Relaxed point defects in Tb2ErNi2 (C2/m)

Each is one defect in a periodic cell, named by the atoms that it adds and removes. Nearby atoms may have rearranged, and its site needn't be the most stable one. Unless it was free, the lattice is the bulk crystal's, which may come from another functional.

One interstitial H atom (Er4HNi8Tb8), relaxed in r2SCAN with the lattice free:
21
Lattice="6.6217 -1.8132 0.0046 0.0005 7.2547 0.0031 4.129 -5.437 9.2456" pbc="T T T"
Tb 4.868 1.801 0.019
Tb 4.866 5.453 0.026
Ni 6.755 0.005 1.339
Ni 6.735 3.624 1.4
Ni 2.663 1.817 2.077
Ni 2.663 5.442 2.115
Tb 4.532 0.004 3.04
Tb 4.552 3.627 3.035
Er 7.644 -1.805 3.336
Er 7.68 1.808 3.385
H 4.158 0.005 5.161
Er 3.146 -1.766 5.902
Er 3.143 1.77 5.911
Tb 6.271 -3.619 6.214
Tb 6.176 0.001 6.191
Ni 8.096 -5.458 7.126
Ni 8.077 -1.791 7.213
Ni 4.034 -3.624 7.87
Ni 3.998 0.007 8.051
Tb 5.856 -5.439 9.209
Tb 5.861 -1.803 9.229
